Relaxed structures from a DFT study of CH2C adsorbed on Al/Sc-terminated Al3Sc(111)

They can include metastable forms and reference structures, such as a clean host or a free molecule. Learned potentials proposed many of the starting structures, and made any amorphous part.

A slab (Al48C2H2Sc16), relaxed in rev-vdW-DF2 with the first 32 atoms held:
68
Lattice="11.5808 0 0 -5.7904 10.0292 0 0 0 22.5" pbc="T T F"
Sc 0 0 6
Al 2.895 0 6
Sc 5.79 0 6
Al 8.686 0 6
Al -1.448 2.507 6
Al 1.448 2.507 6
Al 4.343 2.507 6
Al 7.238 2.507 6
Sc -2.895 5.015 6
Al 0 5.015 6
Sc 2.895 5.015 6
Al 5.79 5.015 6
Al -4.343 7.522 6
Al -1.448 7.522 6
Al 1.448 7.522 6
Al 4.343 7.522 6
Al 1.448 0.836 8.364
Al 4.343 0.836 8.364
Al 7.238 0.836 8.364
Al 10.133 0.836 8.364
Sc 0 3.343 8.364
Al 2.895 3.343 8.364
Sc 5.79 3.343 8.364
Al 8.686 3.343 8.364
Al -1.448 5.85 8.364
Al 1.448 5.85 8.364
Al 4.343 5.85 8.364
Al 7.238 5.85 8.364
Sc -2.895 8.358 8.364
Al 0 8.358 8.364
Sc 2.895 8.358 8.364
Al 5.79 8.358 8.364
Sc 2.9 1.665 10.703
Al -1.445 4.166 10.733
Sc -0.006 6.69 10.73
Sc 5.798 6.685 10.703
Al 1.46 9.198 10.733
Al 0.004 1.699 10.766
Al 5.783 1.715 10.768
Sc 8.686 1.671 10.762
Al 1.406 4.17 10.809
Al 4.349 4.175 10.777
Al 7.196 4.163 10.768
Al -2.898 6.713 10.756
Al 2.882 6.727 10.809
Al -4.307 9.173 10.756
Al -1.473 9.182 10.756
Al 4.321 9.176 10.766
Sc 5.792 0.012 13.041
Sc 8.676 5.008 13.041
Sc -5.775 10.02 13.045
Sc 2.871 5.028 13.129
Al 1.463 2.439 13.19
Al -4.31 7.535 13.243
Al -1.471 7.535 13.18
Al 4.41 7.543 13.19
Al -2.89 9.994 13.243
Al -1.409 2.526 13.263
Al 4.365 2.523 13.262
Al 7.214 2.521 13.275
Al -0.061 4.947 13.27
Al 5.788 4.987 13.262
Al 1.476 7.608 13.27
Al 2.898 9.986 13.263
C 1.297 5.937 14.451
C 1.765 5.666 15.691
H 1.485 4.757 16.241
H 2.411 6.361 16.243

A slab (Al48C2H2Sc16), relaxed in rev-vdW-DF2 with the first 32 atoms held:
68
Lattice="11.5808 0 0 -5.7904 10.0292 0 0 0 22.5" pbc="T T F"
Sc 0 0 6
Al 2.895 0 6
Sc 5.79 0 6
Al 8.686 0 6
Al -1.448 2.507 6
Al 1.448 2.507 6
Al 4.343 2.507 6
Al 7.238 2.507 6
Sc -2.895 5.015 6
Al 0 5.015 6
Sc 2.895 5.015 6
Al 5.79 5.015 6
Al -4.343 7.522 6
Al -1.448 7.522 6
Al 1.448 7.522 6
Al 4.343 7.522 6
Al 1.448 0.836 8.364
Al 4.343 0.836 8.364
Al 7.238 0.836 8.364
Al 10.133 0.836 8.364
Sc 0 3.343 8.364
Al 2.895 3.343 8.364
Sc 5.79 3.343 8.364
Al 8.686 3.343 8.364
Al -1.448 5.85 8.364
Al 1.448 5.85 8.364
Al 4.343 5.85 8.364
Al 7.238 5.85 8.364
Sc -2.895 8.358 8.364
Al 0 8.358 8.364
Sc 2.895 8.358 8.364
Al 5.79 8.358 8.364
Sc 8.674 1.67 10.713
Al 4.356 4.182 10.743
Al 2.901 6.705 10.748
Sc 5.793 6.691 10.726
Al -0.02 1.699 10.757
Sc 2.885 1.687 10.751
Al 5.788 1.698 10.757
Al -1.441 4.156 10.755
Al 1.398 4.156 10.765
Al 7.187 4.16 10.774
Al -2.893 6.716 10.771
Sc 0.003 6.675 10.752
Al -4.322 9.189 10.768
Al -1.483 9.177 10.777
Al 1.465 9.184 10.754
Al 4.297 9.165 10.772
Sc 5.772 10.009 13.048
Sc 5.794 0.003 13.056
Al 4.447 2.524 13.135
Sc 2.851 4.991 13.08
Sc 8.661 5.011 13.05
Al 1.504 7.605 13.139
Al -1.449 2.512 13.19
Al 1.441 2.392 13.269
Al 7.231 2.511 13.263
Al 5.78 4.996 13.27
Al -0.102 5.062 13.259
Al -4.344 7.528 13.275
Al -1.482 7.526 13.277
Al 4.324 7.526 13.277
Al -2.92 9.986 13.267
Al 2.894 10.015 13.254
C 1.278 4.084 14.408
C 1.78 4.372 15.634
H 2.44 3.685 16.18
H 1.513 5.286 16.182

A slab (Al48C2H2Sc16), relaxed in rev-vdW-DF2 with the first 32 atoms held:
68
Lattice="11.5808 0 0 -5.7904 10.0292 0 0 0 22.5" pbc="T T F"
Sc 0 0 6
Al 2.895 0 6
Sc 5.79 0 6
Al 8.686 0 6
Al -1.448 2.507 6
Al 1.448 2.507 6
Al 4.343 2.507 6
Al 7.238 2.507 6
Sc -2.895 5.015 6
Al 0 5.015 6
Sc 2.895 5.015 6
Al 5.79 5.015 6
Al -4.343 7.522 6
Al -1.448 7.522 6
Al 1.448 7.522 6
Al 4.343 7.522 6
Al 1.448 0.836 8.364
Al 4.343 0.836 8.364
Al 7.238 0.836 8.364
Al 10.133 0.836 8.364
Sc 0 3.343 8.364
Al 2.895 3.343 8.364
Sc 5.79 3.343 8.364
Al 8.686 3.343 8.364
Al -1.448 5.85 8.364
Al 1.448 5.85 8.364
Al 4.343 5.85 8.364
Al 7.238 5.85 8.364
Sc -2.895 8.358 8.364
Al 0 8.358 8.364
Sc 2.895 8.358 8.364
Al 5.79 8.358 8.364
Al -0.015 1.693 10.736
Sc 2.895 1.671 10.732
Al 5.799 1.688 10.735
Sc -0.004 6.701 10.703
Sc 5.788 6.704 10.707
Sc 8.681 1.678 10.756
Al -1.431 4.176 10.76
Al 1.414 4.155 10.81
Al 4.366 4.156 10.808
Al 7.207 4.176 10.768
Al -2.898 6.738 10.762
Al 2.89 6.7 10.783
Al -4.326 9.189 10.752
Al -1.472 9.185 10.754
Al 1.476 9.173 10.761
Al 4.303 9.172 10.768
Sc 5.798 -0.001 13.04
Sc -2.899 5.032 13.046
Sc 5.777 10.027 13.038
Sc 2.891 4.987 13.133
Al -1.42 2.535 13.246
Al 7.21 2.529 13.248
Al -0.056 5.057 13.173
Al 5.827 5.053 13.179
Al -2.902 10.003 13.177
Al 1.35 2.488 13.282
Al 4.439 2.499 13.275
Al -1.468 7.549 13.251
Al 1.466 7.546 13.254
Al 4.327 7.537 13.268
Al -4.324 7.558 13.254
Al 2.887 9.996 13.261
C 2.897 3.169 14.45
C 2.895 3.7 15.695
H 1.967 3.907 16.246
H 3.821 3.907 16.248

A slab (Al48C2H2Sc16), relaxed in rev-vdW-DF2 with the first 32 atoms held:
68
Lattice="11.5808 0 0 -5.7904 10.0292 0 0 0 22.5" pbc="T T F"
Sc 0 0 6
Al 2.895 0 6
Sc 5.79 0 6
Al 8.686 0 6
Al -1.448 2.507 6
Al 1.448 2.507 6
Al 4.343 2.507 6
Al 7.238 2.507 6
Sc -2.895 5.015 6
Al 0 5.015 6
Sc 2.895 5.015 6
Al 5.79 5.015 6
Al -4.343 7.522 6
Al -1.448 7.522 6
Al 1.448 7.522 6
Al 4.343 7.522 6
Al 1.448 0.836 8.364
Al 4.343 0.836 8.364
Al 7.238 0.836 8.364
Al 10.133 0.836 8.364
Sc 0 3.343 8.364
Al 2.895 3.343 8.364
Sc 5.79 3.343 8.364
Al 8.686 3.343 8.364
Al -1.448 5.85 8.364
Al 1.448 5.85 8.364
Al 4.343 5.85 8.364
Al 7.238 5.85 8.364
Sc -2.895 8.358 8.364
Al 0 8.358 8.364
Sc 2.895 8.358 8.364
Al 5.79 8.358 8.364
Sc 2.889 1.694 10.712
Sc 8.698 1.684 10.693
Al 4.395 4.139 10.744
Al -2.934 6.653 10.69
Al 2.909 6.665 10.717
Sc 5.769 6.676 10.723
Al -1.455 9.242 10.716
Al 0.004 1.724 10.784
Al 5.797 1.674 10.805
Al -1.414 4.168 10.782
Al 1.436 4.18 10.761
Al 7.219 4.162 10.784
Al -4.296 9.166 10.803
Al 1.479 9.196 10.786
Al 4.313 9.181 10.779
Sc -0.015 6.719 10.888
Al -1.91 7.699 12.901
Sc 2.984 4.963 13.016
Sc 0.001 0.012 13.061
Sc -2.859 5.04 13.083
Al 1.726 7.615 13.141
Al 8.739 0.075 13.22
Al 0.05 4.807 13.23
Sc 0.017 9.893 13.153
Al 2.859 0.079 13.306
Al -1.44 2.509 13.268
Al 1.481 2.498 13.288
Al 4.407 2.479 13.259
Al 7.232 2.49 13.275
Al 5.826 4.944 13.254
Al 4.38 7.498 13.282
Al 7.107 7.501 13.354
C -0.289 6.752 13.541
C 0.291 7.671 14.597
H -0.378 8.485 14.974
H 0.778 7.232 15.482
